Relaxed structures from a DFT study of Os on Ir's site at the 1/2⟨110⟩ edge dislocation in Ir (Fm-3m)

They can include metastable forms and reference structures, such as a clean host or a free molecule. Learned potentials proposed many of the starting structures, and made any amorphous part.

The defect in the dipole's cell (Ir743Os), relaxed in PBEsol with the first 504 atoms held:
744
Lattice="42.242 0 0 0.0701 26.5451 2.3458 0 0 9.383" pbc="T T T"
Ir 19.674 1.133 0.743
Ir 2.668 1.22 0.73
Ir 16.853 1.278 0.72
Ir 5.489 1.352 0.706
Ir 8.315 1.439 0.677
Ir 11.181 1.449 0.669
Ir 14.026 1.4 0.69
Ir 28.224 7.383 0.734
Ir 30.926 7.353 0.733
Ir 33.63 7.372 0.733
Ir 36.332 7.435 0.734
Ir 25.526 7.457 0.736
Ir 39.026 7.532 0.736
Ir 22.84 7.565 0.741
Ir 41.702 7.654 0.747
Ir 33.708 0.748 0.805
Ir 36.507 0.834 0.788
Ir 39.303 0.955 0.769
Ir 42.103 1.085 0.75
Ir 20.177 7.7 0.76
Ir 2.107 7.796 0.775
Ir 17.555 7.863 0.803
Ir 4.707 7.96 0.83
Ir 7.276 8.044 0.896
Ir 9.841 8.022 0.949
Ir 12.414 8.031 0.931
Ir 14.977 8.009 0.867
Ir 6.8 3.602 1.431
Ir 9.733 3.622 1.377
Ir 12.665 3.618 1.392
Ir 26.747 3.003 1.547
Ir 23.969 3.109 1.533
Ir 37.836 3.08 1.538
Ir 21.181 3.238 1.515
Ir 40.616 3.198 1.523
Ir 1.162 3.329 1.503
Ir 18.383 3.382 1.49
Ir 3.962 3.468 1.474
Ir 15.565 3.534 1.456
Ir 34.949 9.616 1.505
Ir 37.622 9.698 1.511
Ir 40.283 9.813 1.522
Ir 0.686 9.95 1.541
Ir 40.096 16.521 1.542
Ir 29.52 2.937 1.554
Ir 32.292 2.931 1.555
Ir 35.063 2.984 1.55
Ir 18.97 10.005 1.554
Ir 3.313 10.1 1.57
Ir 5.931 10.223 1.606
Ir 13.737 10.248 1.623
Ir 16.351 10.158 1.589
Ir 8.541 10.271 1.633
Ir 11.137 10.272 1.638
Ir 0.492 16.664 1.564
Ir 3.149 16.787 1.577
Ir 5.818 16.881 1.584
Ir 8.494 16.936 1.588
Ir 11.169 16.945 1.59
Ir 13.844 16.908 1.586
Ir 8.284 5.759 2.011
Ir 11.192 5.761 1.983
Ir 14.15 5.728 2.069
Ir 17.116 5.632 2.23
Ir 5.264 5.703 2.182
Ir 30.916 5.138 2.314
Ir 25.435 5.249 2.306
Ir 28.178 5.171 2.312
Ir 33.652 5.159 2.313
Ir 36.393 5.227 2.308
Ir 39.138 5.327 2.3
Ir 22.684 5.359 2.296
Ir 41.892 5.447 2.288
Ir 19.923 5.49 2.277
Ir 2.424 5.579 2.26
Ir 36.253 11.873 2.282
Ir 38.904 11.98 2.296
Ir 41.544 12.115 2.315
Ir 1.937 12.261 2.339
Ir 38.68 18.671 2.3
Ir 41.312 18.822 2.337
Ir 40.864 25.39 2.347
Ir 1.424 25.523 2.329
Ir 4.221 25.648 2.309
Ir 18.241 25.573 2.321
Ir 7.017 25.749 2.291
Ir 15.44 25.696 2.301
Ir 9.823 25.798 2.282
Ir 12.638 25.779 2.285
Ir 17.726 12.317 2.352
Ir 4.569 12.395 2.368
Ir 15.094 12.433 2.383
Ir 7.204 12.476 2.398
Ir 9.835 12.503 2.415
Ir 12.462 12.49 2.409
Ir 1.739 18.95 2.353
Ir 4.428 19.056 2.357
Ir 7.128 19.131 2.358
Ir 15.235 19.091 2.356
Ir 9.832 19.166 2.358
Ir 12.534 19.152 2.358
Ir 38.052 25.254 2.368
Ir 6.901 1.404 3.036
Ir 12.611 1.437 3.022
Ir 9.741 1.451 3.015
Ir 35.109 0.785 3.143
Ir 37.904 0.892 3.124
Ir 40.702 1.019 3.105
Ir 21.08 1.062 3.099
Ir 1.263 1.153 3.086
Ir 18.266 1.205 3.077
Ir 4.078 1.289 3.065
Ir 15.44 1.345 3.052
Ir 26.874 7.415 3.08
Ir 29.575 7.362 3.079
Ir 32.278 7.357 3.079
Ir 34.981 7.399 3.079
Ir 24.181 7.507 3.083
Ir 37.68 7.48 3.08
Ir 21.505 7.63 3.094
Ir 40.367 7.59 3.086
Ir 0.788 7.722 3.104
Ir 18.86 7.777 3.123
Ir 3.413 7.877 3.145
Ir 37.529 14.145 3.074
Ir 40.161 14.284 3.102
Ir 0.554 14.429 3.126
Ir 3.196 14.561 3.144
Ir 16.465 14.604 3.149
Ir 0.226 21.094 3.146
Ir 2.979 21.211 3.135
Ir 5.723 21.307 3.128
Ir 13.938 21.339 3.125
Ir 8.463 21.368 3.123
Ir 11.2 21.38 3.123
Ir 16.264 7.949 3.179
Ir 5.994 8.019 3.209
Ir 13.695 8.034 3.247
Ir 5.849 14.661 3.157
Ir 8.505 14.715 3.168
Ir 11.159 14.723 3.171
Ir 13.813 14.687 3.163
Ir 39.701 20.963 3.17
Ir 8.557 8.041 3.273
Ir 11.129 8.018 3.297
Ir 8.262 3.624 3.741
Ir 11.193 3.619 3.722
Ir 19.783 3.308 3.849
Ir 2.56 3.398 3.836
Ir 5.374 3.54 3.803
Ir 16.979 3.456 3.82
Ir 14.134 3.597 3.773
Ir 33.611 9.59 3.849
Ir 30.906 2.926 3.9
Ir 28.134 2.964 3.897
Ir 33.677 2.951 3.899
Ir 36.449 3.028 3.89
Ir 25.36 3.052 3.886
Ir 39.225 3.137 3.877
Ir 22.576 3.172 3.871
Ir 42.009 3.262 3.859
Ir 36.286 9.652 3.853
Ir 38.954 9.752 3.861
Ir 20.285 9.927 3.886
Ir 41.608 9.879 3.876
Ir 2.001 10.024 3.9
Ir 17.659 10.085 3.916
Ir 4.623 10.17 3.934
Ir 38.783 16.446 3.872
Ir 41.413 16.594 3.9
Ir 1.818 16.728 3.917
Ir 4.482 16.838 3.927
Ir 7.156 16.914 3.933
Ir 9.832 16.946 3.935
Ir 12.507 16.933 3.934
Ir 15.18 16.873 3.929
Ir 40.962 23.214 3.93
Ir 1.507 23.342 3.911
Ir 4.286 23.459 3.897
Ir 7.058 23.548 3.886
Ir 15.374 23.501 3.892
Ir 9.83 23.593 3.882
Ir 12.601 23.575 3.884
Ir 15.043 10.213 3.953
Ir 7.238 10.257 3.968
Ir 9.84 10.274 3.984
Ir 12.435 10.265 3.979
Ir 38.165 23.075 3.957
Ir 9.744 5.763 4.33
Ir 6.777 5.737 4.43
Ir 12.648 5.752 4.35
Ir 15.676 5.691 4.517
Ir 24.061 5.301 4.647
Ir 37.765 5.274 4.65
Ir 21.305 5.423 4.634
Ir 40.514 5.385 4.641
Ir 1.031 5.513 4.623
Ir 3.833 5.646 4.58
Ir 18.526 5.561 4.604
Ir 37.58 11.921 4.634
Ir 5.619 25.703 4.646
Ir 14.04 25.745 4.637
Ir 8.418 25.781 4.63
Ir 11.232 25.798 4.628
Ir 29.547 5.148 4.66
Ir 32.284 5.142 4.66
Ir 26.807 5.205 4.655
Ir 35.022 5.188 4.657
Ir 40.225 12.045 4.651
Ir 0.62 12.187 4.672
Ir 3.253 12.332 4.699
Ir 5.886 12.443 4.729
Ir 16.41 12.382 4.713
Ir 13.778 12.468 4.744
Ir 39.99 18.75 4.668
Ir 0.401 18.888 4.692
Ir 3.081 19.006 4.701
Ir 5.777 19.098 4.703
Ir 13.885 19.127 4.703
Ir 8.48 19.154 4.704
Ir 11.183 19.165 4.704
Ir 36.641 25.188 4.726
Ir 39.46 25.323 4.703
Ir 42.266 25.457 4.684
Ir 2.823 25.587 4.665
Ir 16.84 25.638 4.656
Ir 8.52 12.495 4.755
Ir 11.148 12.501 4.761
Ir 19.675 1.132 5.434
Ir 42.103 1.085 5.442
Ir 2.668 1.22 5.422
Ir 16.853 1.279 5.411
Ir 5.489 1.353 5.398
Ir 8.315 1.439 5.369
Ir 11.181 1.449 5.36
Ir 14.027 1.4 5.381
Ir 28.224 7.383 5.425
Ir 30.926 7.353 5.424
Ir 33.63 7.372 5.425
Ir 36.332 7.435 5.425
Ir 25.526 7.457 5.427
Ir 39.026 7.532 5.428
Ir 22.84 7.565 5.433
Ir 41.702 7.653 5.439
Ir 38.845 14.211 5.434
Ir 33.708 0.748 5.496
Ir 36.507 0.834 5.479
Ir 39.303 0.955 5.46
Ir 20.177 7.7 5.451
Ir 2.107 7.796 5.467
Ir 17.555 7.863 5.494
Ir 4.706 7.96 5.521
Ir 41.478 14.357 5.46
Ir 1.874 14.498 5.481
Ir 4.521 14.617 5.497
Ir 7.177 14.694 5.509
Ir 9.832 14.725 5.517
Ir 12.485 14.711 5.514
Ir 15.139 14.652 5.502
Ir 38.296 20.897 5.538
Ir 41.089 21.03 5.501
Ir 1.604 21.155 5.486
Ir 4.352 21.263 5.477
Ir 7.094 21.343 5.471
Ir 15.309 21.3 5.474
Ir 9.832 21.38 5.468
Ir 12.568 21.366 5.469
Ir 7.276 8.044 5.588
Ir 9.841 8.022 5.641
Ir 12.414 8.031 5.622
Ir 14.977 8.009 5.559
Ir 15.564 3.534 6.148
Ir 6.8 3.602 6.122
Ir 9.733 3.622 6.068
Ir 12.665 3.618 6.084
Ir 29.52 2.937 6.245
Ir 32.292 2.931 6.246
Ir 26.747 3.003 6.238
Ir 35.063 2.984 6.241
Ir 23.969 3.109 6.225
Ir 37.836 3.08 6.229
Ir 21.181 3.238 6.207
Ir 40.616 3.198 6.214
Ir 1.162 3.329 6.194
Ir 18.384 3.381 6.181
Ir 3.962 3.468 6.166
Ir 34.949 9.616 6.197
Ir 37.622 9.698 6.203
Ir 40.283 9.813 6.213
Ir 0.686 9.95 6.232
Ir 18.97 10.005 6.245
Ir 40.096 16.521 6.234
Ir 2.897 23.403 6.249
Ir 16.763 23.449 6.244
Ir 5.673 23.508 6.236
Ir 13.988 23.544 6.232
Ir 8.444 23.577 6.229
Ir 11.215 23.592 6.228
Ir 3.313 10.1 6.262
Ir 5.931 10.223 6.298
Ir 13.737 10.248 6.314
Ir 16.351 10.158 6.28
Ir 8.541 10.271 6.324
Ir 11.137 10.272 6.33
Ir 0.492 16.664 6.256
Ir 3.149 16.787 6.269
Ir 5.818 16.881 6.276
Ir 8.494 16.936 6.28
Ir 11.169 16.945 6.281
Ir 13.844 16.908 6.277
Ir 39.565 23.145 6.288
Ir 0.115 23.28 6.266
Ir 8.284 5.759 6.702
Ir 11.192 5.761 6.675
Ir 14.15 5.728 6.76
Ir 17.116 5.632 6.922
Ir 5.264 5.703 6.873
Ir 30.916 5.138 7.006
Ir 25.435 5.249 6.998
Ir 28.178 5.17 7.004
Ir 33.652 5.159 7.005
Ir 36.393 5.227 7
Ir 39.138 5.327 6.992
Ir 22.684 5.359 6.987
Ir 41.892 5.447 6.98
Ir 19.923 5.49 6.968
Ir 2.424 5.579 6.952
Ir 36.253 11.873 6.973
Ir 38.904 11.98 6.988
Ir 41.544 12.115 7.006
Ir 1.936 12.261 7.031
Ir 17.726 12.317 7.043
Ir 38.68 18.671 6.992
Ir 41.312 18.822 7.029
Ir 1.739 18.95 7.044
Ir 4.428 19.056 7.048
Ir 7.128 19.131 7.049
Ir 15.235 19.091 7.048
Ir 9.832 19.166 7.05
Ir 12.534 19.152 7.049
Ir 40.864 25.39 7.039
Ir 1.424 25.523 7.02
Ir 4.221 25.648 7.001
Ir 18.241 25.573 7.013
Ir 7.017 25.749 6.983
Ir 15.441 25.696 6.992
Ir 9.823 25.798 6.973
Ir 12.638 25.779 6.977
Ir 4.569 12.395 7.059
Ir 15.094 12.433 7.075
Ir 7.204 12.476 7.089
Ir 9.835 12.503 7.106
Ir 12.462 12.49 7.101
Ir 38.052 25.254 7.06
Ir 15.44 1.345 7.743
Ir 6.901 1.405 7.728
Ir 12.611 1.437 7.714
Ir 9.741 1.451 7.706
Ir 35.109 0.785 7.834
Ir 37.904 0.892 7.816
Ir 40.702 1.019 7.797
Ir 21.08 1.062 7.791
Ir 1.264 1.153 7.778
Ir 18.266 1.205 7.769
Ir 4.078 1.289 7.756
Ir 26.874 7.415 7.772
Ir 29.575 7.362 7.77
Ir 32.278 7.357 7.77
Ir 34.981 7.399 7.771
Ir 24.181 7.507 7.775
Ir 37.68 7.48 7.772
Ir 21.505 7.63 7.786
Ir 40.367 7.59 7.777
Ir 0.788 7.722 7.796
Ir 18.86 7.777 7.815
Ir 3.413 7.877 7.837
Ir 37.529 14.145 7.766
Ir 40.161 14.284 7.794
Ir 0.554 14.429 7.817
Ir 3.196 14.561 7.835
Ir 16.465 14.604 7.841
Ir 5.849 14.661 7.849
Ir 0.226 21.094 7.838
Ir 2.979 21.211 7.827
Ir 5.723 21.307 7.819
Ir 13.938 21.339 7.817
Ir 8.463 21.368 7.815
Ir 11.2 21.38 7.814
Ir 16.264 7.949 7.87
Ir 5.994 8.019 7.9
Ir 13.695 8.034 7.938
Ir 8.505 14.715 7.86
Ir 11.159 14.723 7.863
Ir 13.813 14.687 7.855
Ir 39.701 20.963 7.862
Ir 8.558 8.041 7.964
Ir 11.129 8.018 7.988
Ir 8.262 3.625 8.433
Ir 11.194 3.619 8.413
Ir 19.783 3.308 8.541
Ir 2.56 3.398 8.527
Ir 5.374 3.54 8.494
Ir 16.979 3.456 8.511
Ir 14.134 3.597 8.465
Ir 33.611 9.59 8.54
Ir 36.286 9.652 8.545
Ir 30.906 2.926 8.592
Ir 28.134 2.964 8.589
Ir 33.677 2.951 8.591
Ir 36.449 3.028 8.582
Ir 25.359 3.052 8.578
Ir 39.225 3.137 8.568
Ir 22.576 3.172 8.562
Ir 42.009 3.262 8.551
Ir 38.954 9.752 8.553
Ir 20.285 9.927 8.577
Ir 41.608 9.879 8.567
Ir 2.001 10.024 8.591
Ir 17.659 10.085 8.608
Ir 4.623 10.17 8.625
Ir 15.043 10.213 8.644
Ir 38.783 16.446 8.564
Ir 41.413 16.594 8.592
Ir 1.818 16.728 8.609
Ir 4.482 16.838 8.619
Ir 7.156 16.914 8.624
Ir 9.832 16.946 8.627
Ir 12.507 16.933 8.625
Ir 15.18 16.873 8.62
Ir 38.165 23.075 8.649
Ir 40.962 23.214 8.622
Ir 1.507 23.342 8.603
Ir 4.286 23.459 8.588
Ir 7.058 23.548 8.577
Ir 15.374 23.501 8.583
Ir 9.83 23.593 8.574
Ir 12.601 23.575 8.575
Ir 7.238 10.257 8.659
Ir 9.84 10.274 8.675
Ir 12.435 10.265 8.671
Ir 9.744 5.764 9.022
Ir 12.648 5.752 9.041
Ir 6.776 5.737 9.122
Ir 15.676 5.691 9.209
Ir 26.807 5.205 9.347
Ir 35.022 5.188 9.348
Ir 24.061 5.301 9.339
Ir 37.765 5.274 9.342
Ir 21.305 5.423 9.326
Ir 40.515 5.385 9.332
Ir 1.031 5.513 9.315
Ir 3.833 5.646 9.271
Ir 18.526 5.561 9.295
Ir 37.58 11.921 9.326
Ir 40.225 12.045 9.342
Ir 16.84 25.638 9.348
Ir 5.619 25.703 9.337
Ir 14.04 25.745 9.329
Ir 8.418 25.781 9.322
Ir 11.232 25.798 9.319
Ir 29.547 5.148 9.351
Ir 32.284 5.142 9.352
Ir 0.62 12.187 9.363
Ir 3.253 12.332 9.39
Ir 5.886 12.443 9.421
Ir 16.41 12.382 9.404
Ir 8.52 12.495 9.446
Ir 13.777 12.468 9.436
Ir 39.99 18.75 9.36
Ir 0.401 18.888 9.384
Ir 3.081 19.006 9.393
Ir 5.777 19.098 9.395
Ir 13.885 19.127 9.395
Ir 8.48 19.154 9.395
Ir 11.183 19.165 9.395
Ir 36.641 25.188 9.417
Ir 39.46 25.323 9.395
Ir 42.266 25.457 9.375
Ir 2.823 25.587 9.356
Ir 11.148 12.501 9.452
Ir 38.845 14.211 10.126
Ir 41.478 14.357 10.152
Ir 1.874 14.498 10.172
Ir 4.521 14.617 10.188
Ir 7.177 14.694 10.201
Ir 9.832 14.725 10.209
Ir 12.485 14.711 10.206
Ir 15.139 14.652 10.194
Ir 38.296 20.897 10.23
Ir 41.089 21.03 10.192
Ir 1.604 21.155 10.178
Ir 4.352 21.263 10.168
Ir 7.094 21.343 10.162
Ir 15.309 21.3 10.166
Ir 9.832 21.38 10.16
Ir 12.568 21.366 10.161
Ir 2.897 23.403 10.941
Ir 16.763 23.449 10.936
Ir 5.673 23.508 10.928
Ir 13.988 23.544 10.924
Ir 8.444 23.577 10.92
Ir 11.215 23.592 10.92
Ir 39.565 23.145 10.979
Ir 0.115 23.28 10.957
Ir 30.897 0.72 0.81
Ir 28.086 0.761 0.803
Ir 25.286 0.861 0.784
Ir 22.485 0.991 0.763
Ir 26.924 9.634 1.507
Ir 29.598 9.581 1.502
Ir 32.273 9.576 1.502
Ir 24.257 9.727 1.514
Ir 21.604 9.854 1.529
Ir 32.252 16.248 1.452
Ir 27.054 16.31 1.465
Ir 29.659 16.252 1.457
Ir 34.857 16.273 1.473
Ir 24.433 16.406 1.517
Ir 37.473 16.372 1.509
Ir 21.813 16.568 1.545
Ir 19.173 16.71 1.567
Ir 16.514 16.827 1.579
Ir 30.959 18.504 2.137
Ir 25.826 18.547 2.238
Ir 28.389 18.488 2.169
Ir 33.529 18.476 2.172
Ir 36.094 18.518 2.24
Ir 28.289 11.823 2.272
Ir 30.942 11.795 2.265
Ir 33.597 11.811 2.27
Ir 25.635 11.899 2.284
Ir 22.99 12.017 2.301
Ir 20.355 12.164 2.323
Ir 23.236 18.714 2.306
Ir 20.597 18.867 2.339
Ir 21.047 25.434 2.341
Ir 17.925 18.993 2.353
Ir 29.525 25.076 2.418
Ir 32.397 25.072 2.421
Ir 35.23 25.132 2.395
Ir 26.692 25.153 2.39
Ir 23.865 25.289 2.363
Ir 29.634 14.026 3.024
Ir 32.262 14.019 3.023
Ir 34.894 14.054 3.043
Ir 26.685 0.805 3.14
Ir 23.886 0.924 3.12
Ir 27.004 14.068 3.051
Ir 24.372 14.18 3.079
Ir 21.742 14.33 3.108
Ir 19.109 14.479 3.132
Ir 19.435 21.14 3.143
Ir 16.682 21.254 3.132
Ir 29.49 0.733 3.154
Ir 32.305 0.726 3.155
Ir 36.878 20.834 3.234
Ir 25.018 20.862 3.221
Ir 22.201 21.005 3.167
Ir 28.023 20.781 3.401
Ir 33.872 20.767 3.408
Ir 30.953 20.757 3.457
Ir 28.261 9.601 3.85
Ir 30.935 9.573 3.847
Ir 30.954 16.249 3.797
Ir 25.745 16.343 3.839
Ir 28.355 16.267 3.807
Ir 33.552 16.253 3.807
Ir 36.164 16.313 3.836
Ir 25.589 9.676 3.856
Ir 22.928 9.787 3.866
Ir 23.126 16.489 3.877
Ir 20.495 16.641 3.904
Ir 17.845 16.773 3.92
Ir 20.944 23.258 3.925
Ir 18.154 23.39 3.906
Ir 35.337 22.936 3.996
Ir 26.568 22.959 3.987
Ir 23.744 23.113 3.952
Ir 29.49 22.901 4.054
Ir 32.415 22.897 4.058
Ir 29.676 18.497 4.493
Ir 32.247 18.493 4.493
Ir 29.615 11.804 4.613
Ir 32.269 11.797 4.612
Ir 34.925 11.836 4.621
Ir 26.962 11.852 4.625
Ir 24.311 11.953 4.638
Ir 27.108 18.498 4.558
Ir 34.811 18.48 4.551
Ir 24.53 18.626 4.628
Ir 37.383 18.587 4.617
Ir 21.671 12.089 4.657
Ir 19.04 12.241 4.682
Ir 21.92 18.795 4.672
Ir 19.263 18.933 4.693
Ir 16.581 19.047 4.7
Ir 25.278 25.217 4.721
Ir 22.454 25.363 4.698
Ir 19.643 25.504 4.677
Ir 28.104 25.103 4.752
Ir 30.959 25.07 4.77
Ir 33.817 25.09 4.756
Ir 28.32 14.044 5.38
Ir 30.949 14.017 5.366
Ir 33.577 14.03 5.376
Ir 25.686 14.119 5.41
Ir 36.212 14.091 5.404
Ir 23.057 14.253 5.44
Ir 30.896 0.72 5.501
Ir 28.086 0.761 5.494
Ir 25.286 0.861 5.476
Ir 22.484 0.992 5.455
Ir 20.426 14.406 5.467
Ir 17.788 14.546 5.487
Ir 23.603 20.935 5.533
Ir 20.813 21.075 5.497
Ir 18.057 21.2 5.483
Ir 26.484 20.814 5.643
Ir 35.392 20.794 5.665
Ir 29.494 20.759 5.794
Ir 32.4 20.757 5.794
Ir 32.251 16.247 6.145
Ir 29.657 16.251 6.147
Ir 26.924 9.634 6.197
Ir 29.598 9.581 6.194
Ir 32.273 9.577 6.194
Ir 24.258 9.726 6.206
Ir 21.605 9.856 6.221
Ir 27.051 16.291 6.164
Ir 34.857 16.272 6.165
Ir 24.436 16.408 6.207
Ir 37.473 16.372 6.2
Ir 21.813 16.567 6.238
Ir 19.172 16.71 6.259
Ir 16.514 16.827 6.271
Ir 25.152 23.037 6.316
Ir 36.757 23.004 6.319
Ir 22.342 23.187 6.283
Ir 19.548 23.326 6.261
Ir 28.01 22.911 6.365
Ir 30.95 22.899 6.409
Ir 33.889 22.9 6.376
Ir 30.957 18.502 6.828
Ir 25.827 18.547 6.947
Ir 28.387 18.474 6.879
Ir 33.528 18.475 6.864
Ir 36.094 18.518 6.931
Ir 28.288 11.824 6.964
Ir 30.943 11.794 6.956
Ir 33.597 11.811 6.962
Ir 25.636 11.9 6.977
Ir 22.989 12.014 6.992
Ir 20.355 12.164 7.014
Ir 23.234 18.715 6.997
Ir 20.597 18.867 7.031
Ir 17.925 18.994 7.043
Ir 21.048 25.434 7.033
Ir 29.523 25.076 7.11
Ir 32.395 25.071 7.111
Ir 35.229 25.132 7.087
Ir 26.691 25.153 7.083
Ir 23.864 25.29 7.055
Ir 29.637 14.019 7.715
Ir 32.262 14.02 7.715
Ir 27.003 14.078 7.74
Ir 34.894 14.053 7.735
Ir 29.489 0.732 7.845
Ir 32.304 0.726 7.846
Ir 26.685 0.805 7.831
Ir 23.886 0.924 7.811
Ir 24.368 14.171 7.769
Ir 21.742 14.33 7.8
Ir 19.109 14.479 7.823
Ir 19.434 21.14 7.835
Ir 16.682 21.254 7.824
Ir 36.879 20.834 7.925
Ir 25.012 20.869 7.911
Ir 22.2 21.006 7.857
Ir 28.024 20.761 8.099
Ir 30.954 20.759 8.146
Ir 33.87 20.767 8.1
Ir 28.261 9.602 8.541
Ir 30.935 9.573 8.539
Ir 25.59 9.677 8.547
Ir 30.953 16.248 8.488
Ir 28.354 16.274 8.504
Ir 33.552 16.252 8.498
Ir 36.164 16.313 8.528
Ir 25.75 16.36 8.535
Ir 22.929 9.787 8.559
Ir 23.127 16.487 8.568
Ir 20.495 16.641 8.595
Ir 17.845 16.772 8.611
Ir 23.743 23.113 8.645
Ir 20.944 23.259 8.617
Ir 18.154 23.39 8.598
Ir 29.484 22.899 8.746
Ir 32.416 22.898 8.747
Ir 35.337 22.936 8.687
Ir 26.575 22.956 8.682
Ir 29.662 18.505 9.186
Ir 32.247 18.492 9.185
Ir 34.809 18.481 9.242
Ir 29.615 11.804 9.305
Ir 32.269 11.797 9.303
Ir 34.925 11.836 9.313
Ir 26.962 11.857 9.316
Ir 24.312 11.954 9.33
Ir 21.671 12.089 9.348
Os 27.102 18.484 9.251
Ir 24.542 18.629 9.315
Ir 37.381 18.587 9.309
Ir 19.04 12.241 9.374
Ir 21.918 18.795 9.364
Ir 19.264 18.933 9.385
Ir 16.583 19.046 9.392
Ir 28.105 25.104 9.445
Ir 33.817 25.091 9.447
Ir 25.279 25.215 9.412
Ir 22.454 25.363 9.389
Ir 19.643 25.505 9.368
Ir 30.96 25.07 9.461
Ir 28.319 14.046 10.072
Ir 30.948 14.019 10.058
Ir 33.577 14.03 10.068
Ir 25.688 14.123 10.101
Ir 36.212 14.091 10.096
Ir 23.057 14.253 10.131
Ir 20.426 14.406 10.158
Ir 17.789 14.546 10.178
Ir 23.598 20.935 10.224
Ir 20.814 21.075 10.189
Ir 18.057 21.2 10.174
Ir 26.499 20.798 10.338
Ir 35.394 20.794 10.355
Ir 29.51 20.769 10.485
Ir 32.4 20.756 10.485
Ir 25.147 23.038 11.005
Ir 36.757 23.004 11.011
Ir 22.342 23.187 10.975
Ir 19.547 23.326 10.952
Ir 28.01 22.909 11.059
Ir 30.959 22.903 11.1
Ir 33.888 22.899 11.067
